Relaxed structures from a DFT study of a free-standing (100) film of 5 cation layers cut from rutile (P42/mnm) GeO2; bare

They can include metastable forms, forms that only their symmetry keeps from distorting, and reference structures, such as a clean host or a free molecule. Many lattices were held, and may come from another functional. Learned potentials proposed many of the starting structures, and made any amorphous part.

A film (5 Ge and 10 O atoms), relaxed in r2SCAN+rVV10:
15
Lattice="2.8746 0 0 0 4.4042 0 0 0 24.8" pbc="T T F"
O 1.434 3.785 7.023
Ge 2.871 4.323 7.991
O 1.434 1.003 8.758
O 2.871 3.128 9.386
Ge 1.434 2.2 10.192
O 2.871 1.332 11.03
O 1.434 3.531 11.563
Ge 2.871 0.001 12.4
O 1.434 0.875 13.237
O 2.872 3.074 13.771
Ge 1.434 2.206 14.608
O 2.872 1.278 15.414
O 1.434 3.403 16.042
Ge 2.872 0.083 16.809
O 1.435 0.621 17.777
